Relaxed surfaces of Mg2Cd2Te3Se (C2)

Miller indices refer to the conventional cell with roughly a = 14.3 Å, b = 6.4 Å, c = 6.4 Å, beta = 116.7°. A slab's termination, or an adsorbate's site, needn't be the most stable one. Unless it was free, the lattice is the bulk crystal's, which may come from another functional.

A (11-1) slab (6 Cd, 6 Mg, 3 Se and 9 Te atoms), relaxed in r2SCAN+rVV10 with the first 8 atoms held:
24
Lattice="7.7869 0 0 -2.6022 7.3433 0 0 0 25.7363" pbc="T T F"
Se 0.703 0.991 11.742
Mg 3.135 1.829 11.722
Te 3.263 4.616 11.685
Cd -1.892 5.654 11.726
Mg -0.534 1.843 13.83
Te 4.608 1.01 13.926
Te -0.629 4.61 14.009
Cd 2.022 5.546 14.052
Te 0.547 1.049 6.983
Se 3.207 4.745 7.176
Cd 2.923 2.236 7.738
Mg 5.437 5.758 7.685
Mg 2.059 5.517 9.301
Te -0.571 4.651 9.438
Te 4.592 0.936 9.529
Cd -0.502 1.816 9.476
Te 0.738 0.905 16.095
Se 3.327 4.635 16.214
Cd 3.38 1.93 16.339
Mg 5.782 5.466 16.33
Mg 1.704 5.745 17.817
Cd 6.828 2.138 17.9
Te 4.477 0.978 18.727
Te -0.693 4.757 18.658

A (101) slab (10 Cd, 10 Mg, 5 Se and 15 Te atoms), relaxed in r2SCAN+rVV10:
40
Lattice="6.3587 0 0 0 17.9753 0 0 0 23.5078" pbc="T T F"
Te 1.633 4.555 6.988
Te 1.631 9.001 7.049
Te 1.601 17.873 6.967
Se 1.687 13.482 7.258
Cd 2.882 2.212 7.733
Mg 2.899 15.607 7.742
Mg 2.818 11.33 7.808
Cd 3.03 6.77 7.864
Mg 0.124 4.618 9.319
Mg 0.171 8.864 9.393
Te 4.997 2.264 9.521
Se 5.044 6.752 9.532
Te 4.989 11.184 9.472
Cd 0.287 13.477 9.492
Cd 0.33 17.961 9.463
Te 4.933 15.731 9.565
Te 1.768 4.442 11.599
Mg 3.292 2.099 11.704
Cd 3.45 6.719 11.691
Te 1.722 8.977 11.754
Cd 3.45 11.236 11.817
Mg 3.292 15.856 11.804
Se 1.798 17.965 11.754
Te 1.768 13.512 11.908
Te 4.933 2.224 13.943
Cd 0.287 4.478 14.016
Te 4.989 6.771 14.036
Se 5.044 11.203 13.976
Te 4.997 15.691 13.987
Cd 0.33 17.969 14.045
Mg 0.171 9.091 14.115
Mg 0.124 13.337 14.189
Cd 3.03 11.185 15.644
Mg 2.818 6.625 15.699
Mg 2.899 2.348 15.766
Cd 2.882 15.743 15.775
Se 1.687 4.473 16.25
Te 1.601 0.082 16.541
Te 1.631 8.953 16.459
Te 1.633 13.399 16.52

A (11-1) slab (6 Cd, 6 Mg, 3 Se and 9 Te atoms), relaxed in r2SCAN+rVV10 with the first 8 atoms held:
24
Lattice="7.7869 0 0 -2.6022 7.3433 0 0 0 25.776" pbc="T T F"
Mg 2.055 5.513 11.685
Te -0.591 4.68 11.781
Te 4.561 0.937 11.864
Cd -0.574 1.873 11.907
Te 3.263 4.616 14.034
Se 0.703 0.991 14.091
Mg 3.135 1.829 14.071
Cd -1.892 5.654 14.075
Te 4.488 1.048 7.05
Te -0.757 4.718 7.117
Mg 6.861 2.112 7.824
Cd 1.637 5.791 7.953
Cd 3.391 1.938 9.47
Mg 5.773 5.462 9.472
Te 0.737 0.908 9.61
Se 3.315 4.64 9.619
Te 4.629 0.987 16.253
Mg -0.492 1.805 16.253
Te -0.6 4.592 16.345
Cd 2.062 5.522 16.468
Cd 2.925 2.237 18.054
Mg 5.44 5.748 18.104
Te 0.527 1.054 18.721
Se 3.228 4.726 18.687

A (210) slab (10 Cd, 10 Mg, 5 Se and 15 Te atoms), relaxed in r2SCAN+rVV10 with the first 8 atoms held:
40
Lattice="6.3539 0 0 0.0092 17.9885 0 0 0 23.5765" pbc="T T F"
Mg 1.697 14.559 11.687
Mg 1.494 1.19 11.81
Se 0.005 3.287 11.839
Cd 1.539 5.485 11.834
Te 6.303 7.804 11.815
Te 0.009 12.339 11.781
Te 0.07 16.803 11.819
Cd 1.652 10.037 11.889
Te 6.212 3.354 7.048
Te 6.184 12.314 7.086
Te 6.238 16.753 7.056
Se 6.224 7.764 7.308
Mg 1.159 1.074 7.736
Mg 1.116 5.651 7.788
Cd 1.04 9.987 7.918
Cd 1.267 14.519 7.913
Mg 4.837 7.796 9.422
Cd 4.917 3.285 9.535
Mg 4.744 12.431 9.459
Cd 4.809 16.723 9.476
Te 3.164 1.052 9.588
Te 3.202 5.55 9.55
Te 3.262 10.078 9.572
Se 3.239 14.528 9.627
Te 3.217 1.091 13.99
Mg 4.907 3.313 14.022
Te 3.275 5.577 14.047
Se 3.225 10.062 14.055
Te 3.158 14.517 14.052
Mg 4.729 7.962 14.157
Cd 4.827 12.232 14.197
Cd 4.844 16.769 14.194
Mg 1.33 10.104 15.731
Cd 1.102 0.979 15.776
Cd 1.106 5.556 15.778
Mg 1.063 14.65 15.813
Se 6.248 16.776 16.416
Te 6.124 3.268 16.515
Te 6.235 7.922 16.48
Te 6.289 12.29 16.577

A (30-1) slab (10 Cd, 10 Mg, 5 Se and 15 Te atoms), relaxed in r2SCAN+rVV10:
40
Lattice="6.3587 0 0 0 17.9884 0 0 0 23.6298" pbc="T T F"
Te 1.693 4.53 7.024
Te 1.664 8.9 7.043
Te 1.797 13.515 7.133
Se 1.736 17.972 7.31
Mg 0.45 11.237 7.733
Cd 0.532 2.19 7.898
Mg 0.267 6.705 7.861
Cd 0.468 15.796 7.9
Cd 3.115 4.592 9.436
Cd 3.162 8.881 9.415
Mg 3.085 0.006 9.455
Te 4.728 11.251 9.501
Te 4.707 2.253 9.604
Se 4.767 6.72 9.576
Mg 3.035 13.47 9.612
Te 4.681 15.722 9.643
Mg 6.21 6.74 11.706
Te 1.594 0.055 11.839
Te 1.527 4.492 11.815
Te 1.594 8.929 11.79
Cd 0.055 11.301 11.758
Se 1.635 13.486 11.815
Mg 6.21 2.244 11.924
Cd 0.055 15.672 11.872
Te 4.707 6.731 14.025
Te 4.681 11.251 13.987
Mg 3.035 13.502 14.018
Se 4.767 2.264 14.054
Te 4.728 15.722 14.129
Cd 3.162 0.103 14.215
Cd 3.115 4.392 14.194
Mg 3.085 8.978 14.175
Cd 0.532 6.794 15.731
Cd 0.468 11.176 15.73
Mg 0.267 2.279 15.769
Mg 0.45 15.735 15.897
Se 1.736 9.001 16.32
Te 1.797 13.457 16.496
Te 1.664 0.084 16.587
Te 1.693 4.454 16.606
